Relaxed surfaces of SrCd2Ca5O8 (Cmmm)

Miller indices refer to the conventional cell with roughly a = 6.8 Å, b = 9.6 Å, c = 6.8 Å. A slab's termination, or an adsorbate's site, needn't be the most stable one. Unless it was free, the lattice is the bulk crystal's, which may come from another functional.

A (010) slab (15 Ca, 6 Cd, 24 O and 3 Sr atoms), relaxed in r2SCAN with the first 16 atoms held:
48
Lattice="6.8294 0 0 0 6.8379 0 0 0 27.4455" pbc="T T F"
O 3.415 0 12.487
O 0 0 12.642
Ca 1.707 1.736 12.565
Ca 5.122 1.736 12.565
O 0 3.419 12.562
O 3.415 3.419 12.568
Ca 1.707 5.102 12.565
Ca 5.122 5.102 12.565
Cd 0 0 14.958
Sr 3.415 0 14.958
O 1.678 1.767 14.958
O 5.151 1.767 14.958
Ca 0 3.419 14.958
Cd 3.415 3.419 14.958
O 1.678 5.071 14.958
O 5.151 5.071 14.958
O 0 0 7.74
Ca 1.716 1.721 7.825
Ca 5.113 1.721 7.825
O 0 3.419 7.828
O 3.415 3.419 7.808
Ca 1.716 5.116 7.825
Ca 5.113 5.116 7.825
O 3.415 0 7.851
Sr 0 0 10.18
Cd 3.415 0 10.165
O 1.742 1.762 10.164
O 5.088 1.762 10.164
Cd 0 3.419 10.158
Ca 3.415 3.419 10.169
O 1.742 5.076 10.164
O 5.088 5.076 10.164
O 0 3.419 17.334
O 0 0 17.363
O 3.415 0 17.387
Ca 1.697 1.722 17.359
Ca 5.132 1.722 17.359
O 3.415 3.419 17.381
Ca 1.697 5.116 17.359
Ca 5.132 5.116 17.359
Cd 3.415 0 19.634
Cd 0 3.419 19.631
O 1.742 1.755 19.706
O 5.087 1.755 19.706
O 1.742 5.083 19.706
O 5.087 5.083 19.706
Ca 3.415 3.419 19.771
Sr 0 0 19.982

A (101) slab (25 Ca, 10 Cd, 40 O and 5 Sr atoms), relaxed in r2SCAN:
80
Lattice="9.5744 0 0 0 9.6642 0 0 0 25.1865" pbc="T T F"
Sr 4.787 2.416 7.641
O 0 9.579 7.738
O 4.787 9.597 7.721
O 2.269 2.411 7.821
O 7.305 2.411 7.821
O 0 4.893 7.839
Ca 2.332 4.874 7.81
O 4.787 4.891 7.758
Ca 7.243 4.874 7.81
Ca 4.787 7.241 7.809
Ca 2.35 9.615 7.773
Ca 7.224 9.615 7.773
Cd 0 2.437 7.861
Cd 0 7.238 7.867
O 2.378 7.245 7.852
O 7.196 7.245 7.852
Cd 4.787 0.012 10.112
O 4.787 2.43 10.145
Cd 4.787 4.821 10.122
O 4.787 7.231 10.103
Sr 0 0.002 10.204
O 2.467 0 10.162
O 7.107 0 10.162
Ca 2.408 2.433 10.188
Ca 7.167 2.433 10.188
O 0 2.48 10.233
Ca 0 4.833 10.205
O 2.389 4.831 10.161
O 7.186 4.831 10.161
O 0 7.186 10.229
Ca 2.395 7.231 10.187
Ca 7.18 7.231 10.187
O 0 4.803 12.529
Ca 2.408 0.029 12.614
Ca 7.166 0.029 12.614
O 4.787 0.074 12.628
Cd 0 2.419 12.593
O 2.418 2.419 12.593
Ca 4.787 2.419 12.593
O 7.157 2.419 12.593
Ca 2.408 4.81 12.572
O 4.787 4.764 12.558
Ca 7.166 4.81 12.572
Cd 0 7.251 12.593
O 2.334 7.251 12.593
Sr 4.787 7.251 12.593
O 7.241 7.251 12.593
O 0 0.035 12.657
Ca 0 0.005 14.981
O 2.389 0.007 15.025
O 7.186 0.007 15.025
O 0 2.358 14.954
Ca 2.408 2.405 14.998
O 4.787 2.408 15.041
Ca 7.167 2.405 14.998
Sr 0 4.836 14.982
O 2.467 4.838 15.025
O 7.107 4.838 15.025
O 0 7.317 14.957
Ca 2.395 7.271 15
Ca 7.18 7.271 15
Cd 4.787 0.017 15.065
Cd 4.787 4.827 15.074
O 4.787 7.272 15.084
Cd 0 2.401 17.325
Cd 0 7.264 17.32
O 2.378 7.258 17.335
O 7.196 7.258 17.335
O 0 9.61 17.348
O 2.269 2.427 17.366
O 7.305 2.427 17.366
O 0 4.923 17.448
Ca 2.35 4.887 17.414
Ca 7.224 4.887 17.414
Ca 4.787 7.261 17.377
Ca 2.332 9.628 17.376
O 4.787 9.611 17.428
Ca 7.243 9.628 17.376
Sr 4.787 2.422 17.545
O 4.787 4.905 17.466
